Relaxed surfaces of TbPdGa (Pnma)

Miller indices refer to the conventional cell with roughly a = 6.9 Å, b = 4.4 Å, c = 7.7 Å. A slab's termination, or an adsorbate's site, needn't be the most stable one. Unless it was free, the lattice is the bulk crystal's, which may come from another functional.

A (101) slab (8 Ga, 8 Pd and 8 Tb atoms), relaxed in RPBE:
24
Lattice="4.53 0 0 0 10.4801 0 0 0 23.9051" pbc="T T F"
Tb 3.397 2.104 7.845
Pd 1.132 0.035 8.038
Ga 3.397 5.309 7.953
Tb 1.132 7.425 7.952
Pd 1.132 4.149 8.562
Ga 3.397 9.564 8.6
Ga 1.132 1.883 9.927
Pd 3.397 7.293 9.927
Ga 1.132 6.12 10.703
Tb 3.397 3.942 10.828
Pd 3.397 0.99 10.951
Tb 1.132 9.346 10.977
Tb 3.397 6.83 12.928
Pd 1.132 4.705 12.954
Tb 1.132 1.754 13.077
Ga 3.397 10.055 13.203
Ga 3.397 3.812 13.979
Pd 1.132 8.883 13.978
Pd 3.397 1.547 15.343
Ga 1.132 6.611 15.305
Pd 3.397 5.66 15.867
Ga 1.132 0.387 15.952
Tb 3.397 8.751 15.953
Tb 1.132 3.592 16.06

A (101) slab with C added as an adsorbate (1 C, 16 Ga, 16 Pd and 16 Tb atoms), relaxed in RPBE with the first 24 atoms held:
49
Lattice="9.06 0 0 0 10.4801 0 0 0 23.9051" pbc="T T F"
Tb 3.397 2.104 6.595
Tb 7.927 2.104 6.595
Ga 3.397 5.309 6.703
Ga 7.927 5.309 6.703
Tb 1.132 7.425 6.702
Tb 5.662 7.425 6.702
Pd 1.132 0.035 6.788
Pd 5.662 0.035 6.788
Pd 1.132 4.149 7.312
Pd 5.662 4.149 7.312
Ga 3.397 9.564 7.35
Ga 7.927 9.564 7.35
Ga 1.132 1.883 8.677
Ga 5.662 1.883 8.677
Pd 3.397 7.293 8.677
Pd 7.927 7.293 8.677
Ga 1.132 6.12 9.453
Ga 5.662 6.12 9.453
Tb 3.397 3.942 9.578
Tb 7.927 3.942 9.578
Pd 3.397 0.99 9.701
Pd 7.927 0.99 9.701
Tb 1.132 9.346 9.727
Tb 5.662 9.346 9.727
Pd 1.132 4.626 11.661
Pd 5.662 4.738 11.687
Tb 3.271 6.846 11.742
Tb 8.054 6.846 11.742
Tb 5.662 1.727 11.826
Tb 1.132 1.677 11.88
Ga 3.396 10.034 11.951
Ga 7.929 10.034 11.951
Ga 3.428 3.799 12.704
Ga 7.897 3.799 12.704
Pd 5.662 8.967 12.677
Pd 1.132 8.957 12.751
Ga 5.662 6.661 13.873
Pd 3.371 1.57 14.123
Pd 7.954 1.57 14.123
Pd 3.38 5.754 14.505
Pd 7.945 5.754 14.505
Tb 1.132 3.744 14.721
Ga 5.662 0.559 14.786
Tb 5.662 3.718 14.783
Tb 3.468 8.913 14.821
Tb 7.857 8.913 14.821
Ga 1.132 0.467 14.872
Ga 1.132 6.921 14.92
C 1.132 8.942 15.165

A (101) slab with C added as an adsorbate (1 C, 16 Ga, 16 Pd and 16 Tb atoms), relaxed in RPBE with the first 24 atoms held:
49
Lattice="9.06 0 0 0 10.4801 0 0 0 23.9051" pbc="T T F"
Tb 3.397 2.104 6.595
Tb 7.927 2.104 6.595
Ga 3.397 5.309 6.703
Ga 7.927 5.309 6.703
Tb 1.132 7.425 6.702
Tb 5.662 7.425 6.702
Pd 1.132 0.035 6.788
Pd 5.662 0.035 6.788
Pd 1.132 4.149 7.312
Pd 5.662 4.149 7.312
Ga 3.397 9.564 7.35
Ga 7.927 9.564 7.35
Ga 1.132 1.883 8.677
Ga 5.662 1.883 8.677
Pd 3.397 7.293 8.677
Pd 7.927 7.293 8.677
Ga 1.132 6.12 9.453
Ga 5.662 6.12 9.453
Tb 3.397 3.942 9.578
Tb 7.927 3.942 9.578
Pd 3.397 0.99 9.701
Pd 7.927 0.99 9.701
Tb 1.132 9.346 9.727
Tb 5.662 9.346 9.727
Pd 1.122 4.705 11.72
Pd 5.673 4.705 11.72
Tb 3.397 6.873 11.737
Tb 7.927 6.853 11.683
Tb 1.135 1.757 11.824
Tb 5.66 1.757 11.824
Ga 7.927 10.081 11.934
Ga 3.397 10.12 12.009
Ga 7.927 3.832 12.718
Ga 3.397 3.883 12.744
Pd 1.11 8.912 12.698
Pd 5.685 8.912 12.698
Pd 7.927 1.512 14.016
Pd 3.397 1.536 14.127
Ga 1.177 6.691 14.062
Ga 5.618 6.691 14.062
Pd 3.397 5.715 14.648
Pd 7.927 5.789 14.553
Ga 1.119 0.419 14.663
Ga 5.676 0.419 14.663
Tb 3.397 8.814 14.735
Tb 7.927 8.793 14.707
C 3.397 3.523 14.865
Tb 1.055 3.652 14.895
Tb 5.74 3.652 14.895

A (101) slab (16 Ga, 16 Pd and 16 Tb atoms), relaxed in RPBE with the first 24 atoms held:
48
Lattice="9.06 0 0 0 10.4801 0 0 0 23.9051" pbc="T T F"
Tb 3.397 2.104 6.595
Tb 7.927 2.104 6.595
Ga 3.397 5.309 6.703
Ga 7.927 5.309 6.703
Tb 1.132 7.425 6.702
Tb 5.662 7.425 6.702
Pd 1.132 0.035 6.788
Pd 5.662 0.035 6.788
Pd 1.132 4.149 7.312
Pd 5.662 4.149 7.312
Ga 3.397 9.564 7.35
Ga 7.927 9.564 7.35
Ga 1.132 1.883 8.677
Ga 5.662 1.883 8.677
Pd 3.397 7.293 8.677
Pd 7.927 7.293 8.677
Ga 1.132 6.12 9.453
Ga 5.662 6.12 9.453
Tb 3.397 3.942 9.578
Tb 7.927 3.942 9.578
Pd 3.397 0.99 9.701
Pd 7.927 0.99 9.701
Tb 1.132 9.346 9.727
Tb 5.662 9.346 9.727
Pd 1.132 4.707 11.708
Pd 5.662 4.71 11.706
Tb 3.393 6.846 11.681
Tb 7.932 6.846 11.681
Tb 1.132 1.758 11.834
Tb 5.662 1.756 11.839
Ga 3.397 10.07 11.955
Ga 7.928 10.07 11.955
Ga 3.399 3.826 12.735
Ga 7.926 3.826 12.735
Pd 1.132 8.908 12.731
Pd 5.662 8.91 12.729
Ga 5.662 6.632 14.031
Pd 3.399 1.565 14.106
Pd 7.926 1.565 14.106
Ga 1.132 6.64 14.052
Pd 3.398 5.691 14.602
Pd 7.927 5.691 14.602
Ga 1.132 0.412 14.729
Ga 5.662 0.412 14.74
Tb 3.401 8.787 14.713
Tb 7.924 8.787 14.713
Tb 1.132 3.612 14.818
Tb 5.662 3.613 14.821

A (101) slab with CH3 added as an adsorbate (1 C, 16 Ga, 3 H, 16 Pd and 16 Tb atoms), relaxed in RPBE with the first 24 atoms held:
52
Lattice="9.06 0 0 0 10.4801 0 0 0 23.9051" pbc="T T F"
Tb 3.397 2.104 6.595
Tb 7.927 2.104 6.595
Ga 3.397 5.309 6.703
Ga 7.927 5.309 6.703
Tb 1.132 7.425 6.702
Tb 5.662 7.425 6.702
Pd 1.132 0.035 6.788
Pd 5.662 0.035 6.788
Pd 1.132 4.149 7.312
Pd 5.662 4.149 7.312
Ga 3.397 9.564 7.35
Ga 7.927 9.564 7.35
Ga 1.132 1.883 8.677
Ga 5.662 1.883 8.677
Pd 3.397 7.293 8.677
Pd 7.927 7.293 8.677
Ga 1.132 6.12 9.453
Ga 5.662 6.12 9.453
Tb 3.397 3.942 9.578
Tb 7.927 3.942 9.578
Pd 3.397 0.99 9.701
Pd 7.927 0.99 9.701
Tb 1.132 9.346 9.727
Tb 5.662 9.346 9.727
Pd 1.132 4.718 11.716
Pd 5.664 4.718 11.715
Tb 3.396 6.834 11.695
Tb 7.928 6.841 11.674
Tb 1.139 1.779 11.836
Tb 5.657 1.778 11.837
Ga 3.397 10.044 11.923
Ga 7.928 10.089 11.981
Ga 3.398 3.861 12.743
Pd 1.129 8.904 12.713
Pd 5.665 8.906 12.713
Ga 7.928 3.829 12.768
Pd 3.394 1.472 14.004
Ga 1.179 6.6 13.986
Ga 5.613 6.599 13.98
Pd 7.925 1.592 14.096
Pd 7.925 5.671 14.589
Ga 1.094 0.394 14.682
Ga 5.695 0.396 14.687
Tb 3.397 8.748 14.688
Tb 7.924 8.712 14.7
Tb 1.233 3.63 14.886
Tb 5.562 3.629 14.886
Pd 3.397 5.644 14.858
C 3.386 4.282 16.706
H 4.129 3.478 16.935
H 2.454 3.785 17.074
H 3.569 5.065 17.459

A (101) slab with CH3 added as an adsorbate (1 C, 16 Ga, 3 H, 16 Pd and 16 Tb atoms), relaxed in RPBE with the first 24 atoms held:
52
Lattice="9.06 0 0 0 10.4801 0 0 0 23.9051" pbc="T T F"
Tb 3.397 2.104 6.595
Tb 7.927 2.104 6.595
Ga 3.397 5.309 6.703
Ga 7.927 5.309 6.703
Tb 1.132 7.425 6.702
Tb 5.662 7.425 6.702
Pd 1.132 0.035 6.788
Pd 5.662 0.035 6.788
Pd 1.132 4.149 7.312
Pd 5.662 4.149 7.312
Ga 3.397 9.564 7.35
Ga 7.927 9.564 7.35
Ga 1.132 1.883 8.677
Ga 5.662 1.883 8.677
Pd 3.397 7.293 8.677
Pd 7.927 7.293 8.677
Ga 1.132 6.12 9.453
Ga 5.662 6.12 9.453
Tb 3.397 3.942 9.578
Tb 7.927 3.942 9.578
Pd 3.397 0.99 9.701
Pd 7.927 0.99 9.701
Tb 1.132 9.346 9.727
Tb 5.662 9.346 9.727
Pd 1.136 4.729 11.707
Pd 5.663 4.708 11.719
Tb 3.417 6.846 11.678
Tb 7.9 6.839 11.671
Tb 1.151 1.784 11.843
Tb 5.651 1.773 11.827
Ga 3.399 10.053 11.938
Ga 7.931 10.084 11.972
Ga 7.939 3.815 12.745
Pd 1.133 8.899 12.715
Pd 5.664 8.898 12.71
Ga 3.388 3.891 12.777
Ga 1.186 6.574 13.93
Pd 3.396 1.513 14.02
Ga 5.582 6.603 14.011
Pd 7.916 1.567 14.084
Pd 7.916 5.691 14.558
Ga 1.105 0.397 14.69
Ga 5.67 0.383 14.679
Tb 3.394 8.741 14.697
Tb 7.924 8.723 14.693
Tb 5.639 3.607 14.831
Tb 1.197 3.636 14.924
Pd 3.399 5.639 14.936
C 2.716 4.485 16.791
H 2.807 3.376 16.886
H 1.692 4.771 17.133
H 3.377 4.889 17.569

A (101) slab with CH3 added as an adsorbate (1 C, 16 Ga, 3 H, 16 Pd and 16 Tb atoms), relaxed in RPBE with the first 24 atoms held:
52
Lattice="9.06 0 0 0 10.4801 0 0 0 23.9051" pbc="T T F"
Tb 3.397 2.104 6.595
Tb 7.927 2.104 6.595
Ga 3.397 5.309 6.703
Ga 7.927 5.309 6.703
Tb 1.132 7.425 6.702
Tb 5.662 7.425 6.702
Pd 1.132 0.035 6.788
Pd 5.662 0.035 6.788
Pd 1.132 4.149 7.312
Pd 5.662 4.149 7.312
Ga 3.397 9.564 7.35
Ga 7.927 9.564 7.35
Ga 1.132 1.883 8.677
Ga 5.662 1.883 8.677
Pd 3.397 7.293 8.677
Pd 7.927 7.293 8.677
Ga 1.132 6.12 9.453
Ga 5.662 6.12 9.453
Tb 3.397 3.942 9.578
Tb 7.927 3.942 9.578
Pd 3.397 0.99 9.701
Pd 7.927 0.99 9.701
Tb 1.132 9.346 9.727
Tb 5.662 9.346 9.727
Pd 1.132 4.701 11.711
Pd 5.662 4.699 11.697
Tb 3.4 6.831 11.698
Tb 7.925 6.831 11.698
Tb 5.662 1.752 11.817
Tb 1.132 1.667 11.932
Ga 3.419 10.041 11.922
Ga 7.906 10.041 11.922
Ga 3.397 3.798 12.722
Ga 7.928 3.799 12.722
Pd 5.662 8.904 12.731
Pd 1.133 9.003 12.754
Ga 1.133 6.696 14.012
Pd 3.406 1.544 14.125
Pd 7.918 1.545 14.124
Ga 5.662 6.705 14.116
Pd 3.394 5.733 14.543
Pd 7.931 5.733 14.542
Ga 5.663 0.402 14.703
Tb 3.341 8.867 14.724
Tb 7.985 8.867 14.724
Tb 5.662 3.628 14.782
Tb 1.132 3.72 14.795
Ga 1.132 0.559 14.902
C 1.129 9.732 16.659
H 0.258 9.089 16.915
H 1.995 9.082 16.913
H 1.133 0.049 17.417
